Relaxed crystal structures

Li2MgRuH6 (P-31m), relaxed in r2SCAN:
{"group": "P-31m", "cell": {"a": 4.894, "c": 5.012}, "sites": [["Li", "2c", "1/3", "2/3", 0], ["Mg", "1b", 0, 0, 0.5], ["Ru", "1a", 0, 0, 0], ["H", "6k", 0.284, 0, 0.1977]]}

BaRuH8 (P4/nnc), relaxed in r2SCAN:
{"group": "P4/nnc", "origin": 1, "cell": {"a": 5.395, "c": 7.168}, "sites": [["Ru", "2a", 0, 0, 0], ["Ba", "2b", 0, 0, 0.5], ["H", "16k", 0.2344, 0.0873, 0.128]]}
